Relaxed surfaces of Y2Ta3Si4 (P21/c)

Miller indices refer to the conventional cell with roughly a = 7.0 Å, b = 7.0 Å, c = 6.9 Å, beta = 108.8°. A slab's termination, or an adsorbate's site, needn't be the most stable one. Unless it was free, the lattice is the bulk crystal's, which may come from another functional.

A (110) slab (32 Si, 24 Ta and 16 Y atoms), relaxed in RPBE:
72
Lattice="10.0047 0 0 3.1558 13.4819 0 0 0 25.0256" pbc="T T F"
Y 4.944 3.41 7.89
Y 6.412 10.17 7.877
Ta 9.721 10.586 7.997
Si 6.958 1.373 8.232
Si 8.635 8.203 8.201
Y 9.968 1.196 8.346
Si 2.935 1.405 8.299
Y 11.624 7.86 8.307
Si 4.55 8.074 8.282
Si 8.082 12.03 9.347
Si 6.51 5.253 9.449
Si 11.615 10.343 9.665
Ta 8.924 6.128 9.807
Ta 10.505 12.848 9.761
Si 10.011 3.594 9.85
Ta 4.057 6.124 9.894
Ta 5.64 12.894 9.86
Ta 4.979 1.14 10.132
Si 1.546 5.492 10.104
Ta 6.561 7.847 10.11
Si 3.149 12.243 10.098
Ta 7.519 2.952 10.341
Ta 2.566 3.011 10.427
Ta 4.108 9.701 10.41
Ta 9.022 9.654 10.413
Si 5.007 3.797 10.785
Si 6.545 10.534 10.765
Y 9.981 1.149 11.759
Y 11.548 7.871 11.765
Si 7.045 0.729 11.944
Si 2.951 0.758 11.968
Si 8.599 7.438 11.957
Si 4.533 7.498 11.983
Y 8.151 12.259 12.427
Ta 3.283 5.132 12.533
Y 6.563 5.539 12.496
Y 11.57 11.462 12.529
Ta 4.846 11.87 12.493
Y 9.982 4.743 12.599
Si 3.595 9.504 13.043
Si 2.022 2.761 13.057
Si 7.932 2.791 13.082
Si 9.534 9.563 13.068
Y 4.997 2.371 13.266
Y 6.585 9.131 13.26
Si 3.121 13.205 14.241
Si 1.583 6.468 14.261
Ta 2.407 0.509 14.598
Ta 4.021 7.3 14.616
Ta 9.111 7.347 14.612
Ta 7.459 0.568 14.684
Ta 9.998 2.38 14.894
Si 4.979 4.759 14.927
Ta 11.572 9.154 14.916
Si 6.583 11.51 14.922
Ta 4.071 10.878 15.131
Ta 2.489 4.107 15.166
Ta 9.209 10.874 15.218
Si 8.122 13.408 15.175
Ta 7.628 4.153 15.265
Si 6.518 6.658 15.361
Si 11.623 11.749 15.577
Si 10.051 4.971 15.679
Si 2.038 2.115 16.727
Y 5.01 2.324 16.68
Si 3.578 8.928 16.744
Y 6.509 9.141 16.718
Si 8.019 2.147 16.794
Si 9.499 8.799 16.825
Ta 8.412 6.416 17.029
Y 0.028 0.11 17.135
Y 1.716 6.832 17.148

A (110) slab with O added as an adsorbate (1 O, 32 Si, 24 Ta and 16 Y atoms), relaxed in RPBE with the first 37 atoms held:
73
Lattice="10.0047 0 0 3.1558 13.4819 0 0 0 25.0256" pbc="T T F"
Y 4.944 3.41 6.64
Y 6.412 10.17 6.627
Ta 9.721 10.586 6.747
Si 2.935 1.405 7.049
Si 6.958 1.373 6.982
Si 4.55 8.074 7.032
Si 8.635 8.203 6.951
Y 9.968 1.196 7.096
Y 11.624 7.86 7.057
Si 8.082 12.03 8.097
Si 6.51 5.253 8.199
Si 11.615 10.343 8.415
Ta 10.505 12.848 8.511
Si 10.011 3.594 8.6
Ta 4.057 6.124 8.644
Ta 8.924 6.128 8.557
Ta 5.64 12.894 8.61
Si 3.149 12.243 8.848
Ta 4.979 1.14 8.882
Si 1.546 5.492 8.854
Ta 6.561 7.847 8.86
Ta 7.519 2.952 9.091
Ta 2.566 3.011 9.177
Ta 4.108 9.701 9.16
Ta 9.022 9.654 9.163
Si 5.007 3.797 9.535
Si 6.545 10.534 9.515
Y 9.981 1.149 10.509
Y 11.548 7.871 10.515
Si 7.045 0.729 10.694
Si 2.951 0.758 10.718
Si 8.599 7.438 10.707
Si 4.533 7.498 10.733
Y 6.563 5.539 11.246
Ta 4.846 11.87 11.243
Y 8.151 12.259 11.177
Ta 3.283 5.132 11.283
Y 9.983 4.752 11.337
Y 11.57 11.465 11.271
Si 2.02 2.76 11.799
Si 7.932 2.796 11.832
Si 3.587 9.5 11.799
Si 9.542 9.557 11.802
Y 4.999 2.378 12.024
Y 6.586 9.127 12.032
Si 1.598 6.468 13.013
Si 3.119 13.194 12.989
Ta 2.4 0.51 13.346
Ta 9.141 7.359 13.335
Ta 7.454 0.561 13.432
Ta 4.019 7.287 13.369
Ta 9.993 2.371 13.647
Si 4.989 4.77 13.695
Ta 11.555 9.137 13.681
Si 6.57 11.513 13.683
Ta 2.496 4.099 13.899
Ta 4.059 10.862 13.892
Ta 9.199 10.889 13.93
Si 8.111 13.42 13.925
Ta 7.631 4.152 14.03
Si 6.548 6.649 14.171
Si 10.054 4.98 14.307
Si 11.615 11.747 14.315
Y 4.999 2.333 15.439
Si 2.026 2.122 15.471
Si 8.019 2.134 15.535
Si 3.572 8.899 15.493
Si 9.402 8.872 15.475
Y 6.486 9.12 15.519
Y 0.027 0.102 15.888
Ta 8.575 6.37 15.934
Y 1.682 6.698 16.039
O 9.939 6.261 17.243
